Relaxed surfaces of ZrB (Pnma)

Miller indices refer to the conventional cell with roughly a = 6.6 Å, b = 3.2 Å, c = 5.0 Å. A slab's termination, or an adsorbate's site, needn't be the most stable one. Unless it was free, the lattice is the bulk crystal's, which may come from another functional.

A (102) slab (16 B and 16 Zr atoms), relaxed in r2SCAN with the first 12 atoms held:
32
Lattice="3.2537 0 0 0 14.1751 0 0 0 24.0812" pbc="T T F"
Zr 2.44 0.927 10.393
Zr 2.44 4.46 10.365
B 2.44 7.013 10.559
B 2.44 10.69 10.907
B 0.813 10.667 11.867
B 0.813 0.168 12.215
Zr 0.813 2.721 12.408
Zr 0.813 6.255 12.381
Zr 2.44 8.912 12.75
Zr 2.44 12.446 12.722
B 2.44 0.823 12.916
B 2.44 4.5 13.264
Zr 0.813 4.41 7.735
Zr 0.813 0.929 7.754
B 0.813 12.57 7.76
Zr 2.44 10.79 7.883
Zr 2.44 7.112 8.088
B 2.44 13.21 8.24
B 2.44 2.675 8.588
B 0.813 2.686 9.515
B 0.813 6.365 9.831
Zr 0.813 8.932 10.024
Zr 0.813 12.456 10.121
B 0.813 4.472 14.155
B 0.813 7.93 14.443
Zr 0.813 0.19 14.732
B 0.813 12.036 14.695
Zr 2.44 2.847 15.09
Zr 2.44 6.111 15.103
B 2.44 8.445 15.085
B 2.44 11.838 15.147
Zr 0.813 9.975 15.755

A (102) slab (16 B and 16 Zr atoms), relaxed in r2SCAN with the first 16 atoms held:
32
Lattice="3.2537 0 0 0 14.1751 0 0 0 24.0812" pbc="T T F"
Zr 0.813 0.929 6.504
Zr 0.813 4.41 6.485
B 0.813 12.57 6.51
Zr 2.44 10.79 6.633
Zr 2.44 7.112 6.838
B 2.44 13.21 6.99
B 2.44 2.675 7.338
B 0.813 2.686 8.265
B 0.813 6.365 8.581
Zr 0.813 8.932 8.774
Zr 0.813 12.456 8.871
Zr 2.44 0.927 9.143
Zr 2.44 4.46 9.115
B 2.44 7.013 9.309
B 2.44 10.69 9.657
B 0.813 10.667 10.617
B 0.813 0.158 11.015
Zr 0.813 6.252 11.101
Zr 0.813 2.707 11.178
Zr 2.44 8.883 11.425
Zr 2.44 12.396 11.624
B 2.44 0.784 11.65
B 2.44 4.498 11.955
B 0.813 4.508 12.843
B 0.813 7.921 13.133
Zr 0.813 0.413 13.51
B 2.44 8.482 13.745
Zr 2.44 6.128 13.815
B 0.813 12.391 13.878
Zr 2.44 3.07 13.966
Zr 0.813 10.125 14.027
B 2.44 12.372 14.091

A (102) slab (16 B and 16 Zr atoms), relaxed in r2SCAN with the first 16 atoms held:
32
Lattice="3.2537 0 0 0 14.1751 0 0 0 24.0812" pbc="T T F"
Zr 0.813 9.975 7.076
Zr 2.44 2.847 7.741
Zr 2.44 6.111 7.728
B 2.44 8.445 7.746
B 2.44 11.838 7.684
Zr 0.813 0.19 8.1
B 0.813 12.036 8.136
B 0.813 7.93 8.388
B 0.813 4.472 8.677
B 2.44 4.5 9.567
B 2.44 0.823 9.915
Zr 2.44 8.912 10.081
Zr 2.44 12.446 10.109
Zr 0.813 2.721 10.423
Zr 0.813 6.255 10.45
B 0.813 0.168 10.617
B 0.813 10.671 11.142
B 2.44 10.704 11.993
B 2.44 6.998 12.285
Zr 2.44 0.943 12.444
Zr 2.44 4.467 12.504
Zr 0.813 12.488 12.759
Zr 0.813 8.917 12.854
B 0.813 6.36 13.012
B 0.813 2.691 13.339
B 2.44 2.674 14.264
B 2.44 13.222 14.642
Zr 2.44 7.105 14.764
Zr 2.44 10.802 14.984
Zr 0.813 0.941 15.101
Zr 0.813 4.41 15.124
B 0.813 12.582 15.116

A (102) slab with H added as an adsorbate (32 B, 1 H and 32 Zr atoms), relaxed in r2SCAN with the first 32 atoms held:
65
Lattice="6.5073 0 0 0 14.1751 0 0 0 24.0812" pbc="T T F"
Zr 0.813 0.929 6.504
Zr 4.067 0.929 6.504
Zr 0.813 4.41 6.485
Zr 4.067 4.41 6.485
B 0.813 12.57 6.51
B 4.067 12.57 6.51
Zr 2.44 10.79 6.633
Zr 5.694 10.79 6.633
Zr 2.44 7.112 6.838
Zr 5.694 7.112 6.838
B 2.44 13.21 6.99
B 5.694 13.21 6.99
B 2.44 2.675 7.338
B 5.694 2.675 7.338
B 0.813 2.686 8.265
B 4.067 2.686 8.265
B 0.813 6.365 8.581
B 4.067 6.365 8.581
Zr 0.813 8.932 8.774
Zr 4.067 8.932 8.774
Zr 0.813 12.456 8.871
Zr 4.067 12.456 8.871
Zr 2.44 0.927 9.143
Zr 5.694 0.927 9.143
Zr 2.44 4.46 9.115
Zr 5.694 4.46 9.115
B 2.44 7.013 9.309
B 5.694 7.013 9.309
B 2.44 10.69 9.657
B 5.694 10.69 9.657
B 0.813 10.667 10.617
B 4.067 10.667 10.617
B 0.814 0.158 11.023
B 4.067 0.156 11.01
Zr 0.813 6.254 11.107
Zr 4.067 6.253 11.106
Zr 0.813 2.711 11.158
Zr 4.067 2.701 11.18
Zr 2.442 8.888 11.431
Zr 5.693 8.888 11.431
Zr 2.432 12.39 11.628
Zr 5.702 12.39 11.628
B 2.433 0.791 11.662
B 5.702 0.791 11.661
B 2.443 4.495 11.945
B 5.692 4.495 11.945
B 0.813 4.5 12.848
B 4.067 4.499 12.842
B 0.813 7.917 13.15
B 4.067 7.918 13.136
Zr 0.814 0.421 13.53
Zr 4.067 0.386 13.484
B 2.436 8.481 13.748
B 5.699 8.481 13.748
Zr 2.444 6.124 13.806
Zr 5.691 6.125 13.806
B 0.813 12.375 13.784
Zr 2.423 3.023 13.921
Zr 5.712 3.023 13.921
B 4.067 12.375 13.968
Zr 0.814 10.128 14.067
Zr 4.067 10.107 14.064
B 2.439 12.338 14.098
B 5.695 12.339 14.098
H 0.814 2.011 14.905

A (102) slab with H added as an adsorbate (32 B, 1 H and 32 Zr atoms), relaxed in r2SCAN with the first 32 atoms held:
65
Lattice="6.5073 0 0 0 14.1751 0 0 0 24.0812" pbc="T T F"
Zr 0.813 9.975 7.076
Zr 4.067 9.975 7.076
Zr 2.44 2.847 7.741
Zr 5.694 2.847 7.741
Zr 2.44 6.111 7.728
Zr 5.694 6.111 7.728
B 2.44 8.445 7.746
B 5.694 8.445 7.746
B 2.44 11.838 7.684
B 5.694 11.838 7.684
Zr 0.813 0.19 8.1
Zr 4.067 0.19 8.1
B 0.813 12.036 8.136
B 4.067 12.036 8.136
B 0.813 7.93 8.388
B 4.067 7.93 8.388
B 0.813 4.472 8.677
B 4.067 4.472 8.677
B 2.44 4.5 9.567
B 5.694 4.5 9.567
B 2.44 0.823 9.915
B 5.694 0.823 9.915
Zr 2.44 8.912 10.081
Zr 5.694 8.912 10.081
Zr 2.44 12.446 10.109
Zr 5.694 12.446 10.109
Zr 0.813 2.721 10.423
Zr 4.067 2.721 10.423
Zr 0.813 6.255 10.45
Zr 4.067 6.255 10.45
B 0.813 0.168 10.617
B 4.067 0.168 10.617
B 0.813 10.67 11.134
B 4.067 10.677 11.129
B 2.44 10.705 11.981
B 5.694 10.705 11.981
B 2.442 7.005 12.29
B 5.692 7.005 12.29
Zr 2.441 0.934 12.446
Zr 5.693 0.934 12.446
Zr 2.444 4.471 12.515
Zr 5.69 4.471 12.515
Zr 0.813 8.917 12.85
Zr 4.067 8.932 12.832
Zr 0.813 12.479 12.76
Zr 4.067 12.479 12.759
B 0.813 6.363 13.007
B 4.067 6.39 13.027
B 0.813 2.676 13.33
B 4.067 2.685 13.337
B 2.434 2.662 14.269
B 5.7 2.662 14.269
B 2.441 13.202 14.654
B 5.693 13.202 14.654
Zr 2.419 7.099 14.775
Zr 5.715 7.099 14.775
Zr 2.44 10.775 14.985
Zr 5.694 10.775 14.985
Zr 0.813 0.921 15.094
Zr 4.067 0.93 15.101
Zr 0.813 4.414 15.106
Zr 4.067 4.384 15.115
B 0.813 12.554 15.116
B 4.067 12.558 15.117
H 0.813 6.332 15.967

A (102) slab with H added as an adsorbate (32 B, 1 H and 32 Zr atoms), relaxed in r2SCAN with the first 32 atoms held:
65
Lattice="6.5073 0 0 0 14.1751 0 0 0 24.0812" pbc="T T F"
Zr 0.813 9.975 7.076
Zr 4.067 9.975 7.076
Zr 2.44 2.847 7.741
Zr 5.694 2.847 7.741
Zr 2.44 6.111 7.728
Zr 5.694 6.111 7.728
B 2.44 8.445 7.746
B 5.694 8.445 7.746
B 2.44 11.838 7.684
B 5.694 11.838 7.684
Zr 0.813 0.19 8.1
Zr 4.067 0.19 8.1
B 0.813 12.036 8.136
B 4.067 12.036 8.136
B 0.813 7.93 8.388
B 4.067 7.93 8.388
B 0.813 4.472 8.677
B 4.067 4.472 8.677
B 2.44 4.5 9.567
B 5.694 4.5 9.567
B 2.44 0.823 9.915
B 5.694 0.823 9.915
Zr 2.44 8.912 10.081
Zr 5.694 8.912 10.081
Zr 2.44 12.446 10.109
Zr 5.694 12.446 10.109
Zr 0.813 2.721 10.423
Zr 4.067 2.721 10.423
Zr 0.813 6.255 10.45
Zr 4.067 6.255 10.45
B 0.813 0.168 10.617
B 4.067 0.168 10.617
B 0.814 10.671 11.135
B 4.066 10.671 11.135
B 2.44 10.708 11.991
B 5.694 10.708 11.983
B 2.44 7.002 12.293
B 5.694 6.999 12.292
Zr 2.44 0.941 12.447
Zr 5.694 0.939 12.448
Zr 2.44 4.465 12.5
Zr 5.694 4.468 12.513
Zr 0.813 12.481 12.761
Zr 4.067 12.481 12.761
Zr 0.809 8.919 12.85
Zr 4.072 8.919 12.85
B 0.816 6.357 13.022
B 4.064 6.357 13.022
B 0.811 2.688 13.329
B 4.069 2.688 13.329
B 2.44 2.671 14.264
B 5.694 2.675 14.257
B 2.44 13.21 14.666
B 5.694 13.214 14.656
Zr 2.44 7.098 14.781
Zr 5.694 7.11 14.758
Zr 2.44 10.774 14.966
Zr 5.694 10.795 14.989
Zr 0.811 0.936 15.097
Zr 4.069 0.936 15.098
Zr 0.828 4.397 15.118
Zr 4.052 4.397 15.118
B 0.817 12.571 15.12
B 4.063 12.571 15.12
H 2.44 5.432 16.066

A (101) slab (12 B and 12 Zr atoms), relaxed in r2SCAN with the first 11 atoms held:
24
Lattice="3.2537 0 0 0 8.326 0 0 0 26.0133" pbc="T T F"
Zr 0.813 3.728 6.332
Zr 2.44 6.362 6.724
Zr 2.44 1.365 7.659
B 0.813 7.74 8.052
B 2.44 3.875 8.207
B 0.813 3.048 8.7
B 2.44 7.486 8.931
Zr 0.813 5.543 9.234
Zr 0.813 0.624 10.263
Zr 2.44 3.277 10.662
Zr 2.44 6.658 11.689
B 0.813 4.682 12.03
B 2.44 0.854 12.199
B 0.813 0.036 12.68
B 2.44 4.456 12.925
Zr 0.813 2.519 13.322
Zr 0.813 5.869 14.242
Zr 2.44 0.162 14.61
Zr 2.44 3.511 15.982
B 0.813 1.527 16.157
B 2.44 6.003 16.315
B 0.813 5.296 16.531
B 2.44 1.14 16.8
Zr 0.813 7.73 17.245

A (101) slab with H added as an adsorbate (24 B, 1 H and 24 Zr atoms), relaxed in r2SCAN with the first 26 atoms held:
49
Lattice="6.5073 0 0 0 8.326 0 0 0 26.0133" pbc="T T F"
Zr 0.813 7.699 6.26
Zr 4.067 7.699 6.26
B 2.44 1.136 6.68
B 5.694 1.136 6.68
B 0.813 5.28 7.001
B 4.067 5.28 7.001
B 2.44 5.983 7.197
B 5.694 5.983 7.197
B 0.813 1.528 7.29
B 4.067 1.528 7.29
Zr 2.44 3.492 7.585
Zr 5.694 3.492 7.585
Zr 2.44 0.174 8.882
Zr 5.694 0.174 8.882
Zr 0.813 5.876 9.282
Zr 4.067 5.876 9.282
Zr 0.813 2.512 10.263
Zr 4.067 2.512 10.263
B 2.44 4.46 10.581
B 5.694 4.46 10.581
B 0.813 0.009 10.8
B 4.067 0.009 10.8
B 2.44 0.836 11.288
B 5.694 0.836 11.288
B 0.813 4.71 11.507
B 4.067 4.71 11.507
Zr 2.44 6.66 11.822
Zr 5.695 6.66 11.822
Zr 2.441 3.26 12.838
Zr 5.694 3.26 12.838
Zr 0.813 0.633 13.259
Zr 4.067 0.632 13.26
Zr 0.813 5.534 14.268
Zr 4.067 5.531 14.279
B 2.442 7.477 14.573
B 5.692 7.477 14.573
B 0.813 3.032 14.817
B 4.067 3.032 14.814
B 2.443 3.863 15.296
B 5.691 3.863 15.296
B 0.813 7.735 15.452
B 4.067 7.722 15.45
Zr 2.441 1.348 15.856
Zr 5.693 1.348 15.856
Zr 2.428 6.367 16.786
Zr 5.706 6.367 16.786
Zr 4.067 3.727 17.173
Zr 0.813 3.766 17.174
H 0.813 5.687 18.035

A (101) slab with H added as an adsorbate (24 B, 1 H and 24 Zr atoms), relaxed in r2SCAN with the first 26 atoms held:
49
Lattice="6.5073 0 0 0 8.326 0 0 0 26.0133" pbc="T T F"
Zr 0.813 7.699 6.26
Zr 4.067 7.699 6.26
B 2.44 1.136 6.68
B 5.694 1.136 6.68
B 0.813 5.28 7.001
B 4.067 5.28 7.001
B 2.44 5.983 7.197
B 5.694 5.983 7.197
B 0.813 1.528 7.29
B 4.067 1.528 7.29
Zr 2.44 3.492 7.585
Zr 5.694 3.492 7.585
Zr 2.44 0.174 8.882
Zr 5.694 0.174 8.882
Zr 0.813 5.876 9.282
Zr 4.067 5.876 9.282
Zr 0.813 2.512 10.263
Zr 4.067 2.512 10.263
B 2.44 4.46 10.581
B 5.694 4.46 10.581
B 0.813 0.009 10.8
B 4.067 0.009 10.8
B 2.44 0.836 11.288
B 5.694 0.836 11.288
B 0.813 4.71 11.507
B 4.067 4.71 11.507
Zr 2.44 6.661 11.826
Zr 5.694 6.66 11.823
Zr 2.44 3.26 12.837
Zr 5.694 3.262 12.843
Zr 0.809 0.632 13.257
Zr 4.072 0.632 13.257
Zr 0.815 5.538 14.279
Zr 4.066 5.538 14.279
B 2.44 7.491 14.575
B 5.694 7.478 14.571
B 0.816 3.036 14.811
B 4.064 3.036 14.811
B 2.44 3.872 15.282
B 5.694 3.862 15.316
B 0.818 7.74 15.455
B 4.062 7.74 15.455
Zr 5.694 1.354 15.834
Zr 2.44 1.348 15.898
Zr 2.44 6.329 16.787
Zr 5.694 6.401 16.791
Zr 0.835 3.722 17.171
Zr 4.046 3.722 17.171
H 2.44 2.39 17.739

A (101) slab with H added as an adsorbate (24 B, 1 H and 24 Zr atoms), relaxed in r2SCAN with the first 22 atoms held:
49
Lattice="6.5073 0 0 0 8.326 0 0 0 26.0133" pbc="T T F"
Zr 0.813 3.728 6.332
Zr 4.067 3.728 6.332
Zr 2.44 6.362 6.724
Zr 5.694 6.362 6.724
Zr 2.44 1.365 7.659
Zr 5.694 1.365 7.659
B 0.813 7.74 8.052
B 4.067 7.74 8.052
B 2.44 3.875 8.207
B 5.694 3.875 8.207
B 0.813 3.048 8.7
B 4.067 3.048 8.7
B 2.44 7.486 8.931
B 5.694 7.486 8.931
Zr 0.813 5.543 9.234
Zr 4.067 5.543 9.234
Zr 0.813 0.624 10.263
Zr 4.067 0.624 10.263
Zr 2.44 3.277 10.662
Zr 5.694 3.277 10.662
Zr 2.44 6.658 11.689
Zr 5.694 6.658 11.689
B 0.813 4.68 12.027
B 4.068 4.68 12.027
B 2.44 0.853 12.207
B 5.694 0.855 12.199
B 0.815 0.032 12.683
B 4.065 0.032 12.683
B 2.44 4.452 12.938
B 5.694 4.454 12.939
Zr 0.816 2.517 13.323
Zr 4.065 2.517 13.323
Zr 0.82 5.886 14.223
Zr 4.06 5.886 14.223
Zr 2.44 0.155 14.633
Zr 5.694 0.171 14.611
Zr 2.44 3.565 15.921
Zr 5.694 3.554 15.927
B 0.797 1.579 16.125
B 4.083 1.579 16.125
B 2.44 6.044 16.318
B 5.694 6.043 16.33
B 0.812 5.333 16.52
B 4.068 5.333 16.52
B 2.44 1.224 16.804
B 5.694 1.209 16.783
Zr 0.795 7.74 17.203
Zr 4.085 7.74 17.203
H 2.44 0.75 18.014
